Relaxed structures: Fm-3m ThO2(111) on F-43m GaAs(111)A

4 cells of ThO2(111) on 4 of GaAs(111)A, with [1-10] along [10-1]; the film is strained by +1.1% and +1.1% in the plane and −1.2% along its normal. The learned potential PET-MAD placed the film on the substrate, for up to three pairs of terminations. DFT then relaxed up to 6 Å on each side of the interface, with the rest of the substrate held and the rest of the film rigid, and the same atoms of each slab alone.

The interface (28 As, 28 Ga, 48 O and 24 Th atoms), relaxed in r2SCAN+rVV10:
128
Lattice="7.9899 0 0 3.9949 6.9194 0 0 0 53.76" pbc="T T F"
Ga 7.988 0.003 6.564
As 3.997 2.302 7.429
As 5.909 5.815 7.843
As 10.079 5.814 7.849
As 7.989 2.205 7.854
Ga 3.997 0.145 8.511
Ga 2.13 3.381 8.506
Ga 5.86 3.387 8.511
Ga 4.004 6.919 9.072
As 5.996 3.461 11.039
As 9.984 3.462 11.036
As 7.991 6.913 11.038
As 3.994 6.918 11.375
Ga 1.998 1.153 11.928
Ga 5.992 1.153 11.928
Ga 3.995 4.613 11.928
Ga 7.99 4.613 11.928
As 1.998 1.153 14.374
As 5.992 1.153 14.374
As 3.995 4.613 14.374
As 7.99 4.613 14.374
Ga 3.995 2.307 15.19
Ga 7.99 2.307 15.19
Ga 5.992 5.766 15.19
Ga 9.987 5.766 15.19
As 3.995 2.307 17.636
As 7.99 2.307 17.636
As 5.992 5.766 17.636
As 9.987 5.766 17.636
Ga 0 0 18.451
Ga 3.995 0 18.451
Ga 1.998 3.46 18.451
Ga 5.992 3.46 18.451
As 0 0 20.898
As 3.995 0 20.898
As 1.998 3.46 20.898
As 5.992 3.46 20.898
Ga 1.998 1.153 21.713
Ga 5.992 1.153 21.713
Ga 3.995 4.613 21.713
Ga 7.99 4.613 21.713
As 1.989 1.148 24.152
As 6.01 1.152 24.151
As 4.003 4.628 24.151
As 8.003 4.62 24.18
Ga 3.999 2.308 24.897
Ga 7.994 2.31 25.001
Ga 5.998 5.768 25.001
Ga 10.004 5.775 25.009
As 7.987 2.057 27.441
As 3.991 2.303 27.355
As 5.776 5.888 27.442
As 10.259 5.922 27.45
Ga 6.11 3.527 27.864
Ga 9.871 3.547 27.861
Ga 8.008 6.774 27.861
O 6.011 3.47 29.861
O 9.984 3.472 29.859
O 8 6.909 29.859
O 0.011 0.005 30.244
Th 4.002 2.309 30.64
Th 7.998 2.272 30.635
Th 5.968 5.788 30.635
Th 10.03 5.79 30.635
O 2.076 1.197 31.433
O 5.931 1.197 31.433
O 4.003 4.536 31.433
O 7.997 4.616 31.437
O 4.003 2.309 33.034
O 7.997 2.291 32.988
O 5.984 5.779 32.988
O 10.011 5.779 32.989
Th 2.008 1.158 33.807
Th 5.997 1.158 33.807
Th 4.003 4.612 33.807
Th 7.997 4.616 33.791
O 0.008 0.003 34.602
O 6.01 3.468 34.589
O 9.985 3.468 34.589
O 7.997 6.911 34.589
O 2.005 1.156 36.208
O 5.999 1.156 36.208
O 4.002 4.616 36.208
O 7.997 4.616 36.208
Th 0.007 0.003 36.995
Th 4.002 0.003 36.995
Th 2.004 3.462 36.995
Th 5.999 3.462 36.995
O 4.002 2.309 37.783
O 7.997 2.309 37.783
O 6 5.769 37.783
O 9.995 5.769 37.783
O 0.007 0.003 39.397
O 4.002 0.003 39.397
O 2.005 3.462 39.397
O 5.999 3.462 39.397
Th 4.002 2.309 40.184
Th 7.997 2.309 40.184
Th 5.999 5.769 40.184
Th 9.994 5.769 40.184
O 2.005 1.156 40.971
O 6 1.156 40.971
O 4.002 4.616 40.971
O 7.997 4.616 40.971
O 4.002 2.309 42.586
O 7.997 2.309 42.586
O 5.999 5.769 42.586
O 9.994 5.769 42.586
Th 2.001 1.156 43.383
Th 5.996 1.156 43.383
Th 3.999 4.616 43.383
Th 7.994 4.616 43.383
O 0.007 0.002 44.186
O 4.002 0.002 44.186
O 2.005 3.462 44.186
O 6 3.462 44.186
O 2.003 1.159 45.692
O 5.998 1.159 45.692
O 4.001 4.619 45.692
O 7.996 4.619 45.692
Th 0.004 0.002 46.517
Th 3.999 0.002 46.517
Th 2.001 3.461 46.517
Th 5.996 3.461 46.517
O 3.997 2.311 47.221
O 7.992 2.311 47.221
O 5.995 5.771 47.221
O 9.99 5.771 47.221

The strained slab of Fm-3m ThO2(111) alone (48 O and 24 Th atoms), relaxed in r2SCAN+rVV10:
72
Lattice="7.9899 0 0 3.9949 6.9194 0 0 0 30.72" pbc="T T F"
O 1.997 3.458 6.681
O 5.992 3.458 6.681
O 3.994 6.917 6.681
O 7.989 6.917 6.681
Th 3.995 2.304 7.412
Th 7.99 2.304 7.412
Th 5.992 5.764 7.412
Th 9.987 5.764 7.412
O 1.997 1.151 8.222
O 5.992 1.151 8.222
O 3.994 4.611 8.222
O 7.99 4.611 8.222
O 3.994 2.304 9.759
O 7.989 2.304 9.759
O 5.992 5.764 9.759
O 9.987 5.764 9.759
Th 1.997 1.151 10.571
Th 5.992 1.151 10.571
Th 3.995 4.611 10.571
Th 7.989 4.611 10.571
O 1.997 3.457 11.363
O 5.992 3.457 11.363
O 3.994 6.917 11.363
O 7.989 6.917 11.363
O 1.997 1.151 12.98
O 5.992 1.151 12.98
O 3.994 4.611 12.98
O 7.989 4.611 12.98
Th 1.997 3.457 13.767
Th 5.992 3.457 13.767
Th 3.994 6.917 13.767
Th 7.989 6.917 13.767
O 3.994 2.304 14.555
O 7.989 2.304 14.555
O 5.992 5.764 14.555
O 9.987 5.764 14.555
O 1.997 3.457 16.169
O 5.992 3.457 16.169
O 3.994 6.917 16.169
O 7.989 6.917 16.169
Th 3.994 2.304 16.956
Th 7.989 2.304 16.956
Th 5.992 5.764 16.956
Th 9.987 5.764 16.956
O 1.997 1.151 17.743
O 5.992 1.151 17.743
O 3.994 4.611 17.743
O 7.989 4.611 17.743
O 3.994 2.304 19.358
O 7.989 2.304 19.358
O 5.992 5.764 19.358
O 9.987 5.764 19.358
Th 1.994 1.151 20.155
Th 5.989 1.151 20.155
Th 3.991 4.611 20.155
Th 7.986 4.611 20.155
O 1.997 3.457 20.958
O 5.992 3.457 20.958
O 3.994 6.917 20.958
O 7.989 6.917 20.958
O 1.996 1.154 22.464
O 5.99 1.154 22.464
O 3.993 4.614 22.464
O 7.988 4.614 22.464
Th 5.988 3.456 23.289
Th 9.983 3.456 23.289
Th 7.986 6.916 23.289
Th 11.981 6.916 23.289
O 3.99 2.306 23.993
O 7.985 2.306 23.993
O 5.987 5.766 23.993
O 9.982 5.766 23.993

The interface (28 As, 28 Ga, 48 O and 24 Th atoms), relaxed in r2SCAN+rVV10:
128
Lattice="7.9899 0 0 3.9949 6.9194 0 0 0 56" pbc="T T F"
As 4.051 2.331 7.346
As 7.944 2.33 7.348
As 5.997 5.704 7.343
Ga 0.418 0.232 8.444
Ga 3.59 0.231 8.441
Ga 2.004 2.982 8.441
Ga 5.997 3.459 8.423
As 5.994 3.458 10.876
As 9.989 3.481 10.851
As 8.008 6.909 10.854
As 11.969 6.908 10.854
Ga 1.998 1.155 11.678
Ga 5.993 1.17 11.675
Ga 4.011 4.605 11.675
Ga 7.975 4.605 11.675
As 1.998 1.153 14.132
As 5.992 1.153 14.132
As 3.995 4.613 14.132
As 7.99 4.613 14.132
Ga 3.995 2.307 14.948
Ga 7.99 2.307 14.948
Ga 5.992 5.766 14.948
Ga 9.987 5.766 14.948
As 3.995 2.307 17.394
As 7.99 2.307 17.394
As 5.992 5.766 17.394
As 9.987 5.766 17.394
Ga 0 0 18.21
Ga 3.995 0 18.21
Ga 1.998 3.46 18.21
Ga 5.992 3.46 18.21
As 0 0 20.656
As 3.995 0 20.656
As 1.998 3.46 20.656
As 5.992 3.46 20.656
Ga 1.998 1.153 21.471
Ga 5.992 1.153 21.471
Ga 3.995 4.613 21.471
Ga 7.99 4.613 21.471
As 1.998 1.153 23.918
As 5.992 1.153 23.918
As 3.995 4.613 23.918
As 7.99 4.613 23.918
Ga 9.977 5.773 24.631
Ga 6 5.772 24.741
Ga 3.992 2.298 24.751
Ga 8.007 2.297 24.838
As 9.677 5.963 26.99
As 3.957 2.237 27.217
As 6.079 5.829 27.201
As 8.11 2.245 27.437
Ga 6.01 3.449 27.482
Ga 3.872 6.627 27.843
Ga 2.174 3.745 27.861
Ga 3.945 0.053 28.673
As 10.83 5.294 29.739
O 3.924 4.661 31.156
O 1.782 1.292 31.417
O 5.801 1.334 31.495
O 7.748 4.708 31.495
Th 3.817 0.116 32.042
Th 7.797 0.193 32.139
Th 9.736 3.551 32.138
Th 5.829 3.567 32.156
O 3.768 2.5 32.924
O 9.871 5.847 32.913
O 5.721 5.885 32.923
O 7.814 2.421 32.951
O 3.807 0.121 34.417
O 7.785 0.154 34.493
O 5.811 3.577 34.489
O 9.762 3.58 34.493
Th 3.792 2.43 35.273
Th 7.79 2.434 35.316
Th 5.795 5.899 35.273
Th 9.788 5.894 35.273
O 1.811 1.274 36.075
O 5.779 1.277 36.078
O 3.797 4.74 36.059
O 7.787 4.754 36.078
O 3.794 2.435 37.691
O 7.789 2.435 37.691
O 5.792 5.895 37.691
O 9.787 5.895 37.691
Th 1.797 1.282 38.478
Th 5.792 1.282 38.478
Th 3.794 4.741 38.478
Th 7.789 4.741 38.478
O 3.794 0.128 39.266
O 7.789 0.128 39.266
O 5.792 3.588 39.266
O 9.787 3.588 39.266
O 1.797 1.282 40.88
O 5.792 1.282 40.88
O 3.794 4.741 40.88
O 7.789 4.741 40.88
Th 3.794 0.128 41.667
Th 7.789 0.128 41.667
Th 5.792 3.588 41.667
Th 9.787 3.588 41.667
O 3.794 2.435 42.454
O 7.789 2.435 42.454
O 5.792 5.894 42.454
O 9.787 5.894 42.454
O 3.794 0.128 44.069
O 7.789 0.128 44.069
O 5.792 3.588 44.069
O 9.787 3.588 44.069
Th 3.791 2.435 44.866
Th 7.786 2.435 44.866
Th 5.788 5.894 44.866
Th 9.783 5.894 44.866
O 1.797 1.281 45.669
O 5.792 1.281 45.669
O 3.794 4.741 45.669
O 7.789 4.741 45.669
O 3.793 2.438 47.175
O 7.788 2.438 47.175
O 5.79 5.897 47.175
O 9.785 5.897 47.175
Th 1.793 1.28 48
Th 5.788 1.28 48
Th 3.791 4.74 48
Th 7.786 4.74 48
O 3.79 0.13 48.704
O 7.785 0.13 48.704
O 5.787 3.59 48.704
O 9.782 3.59 48.704
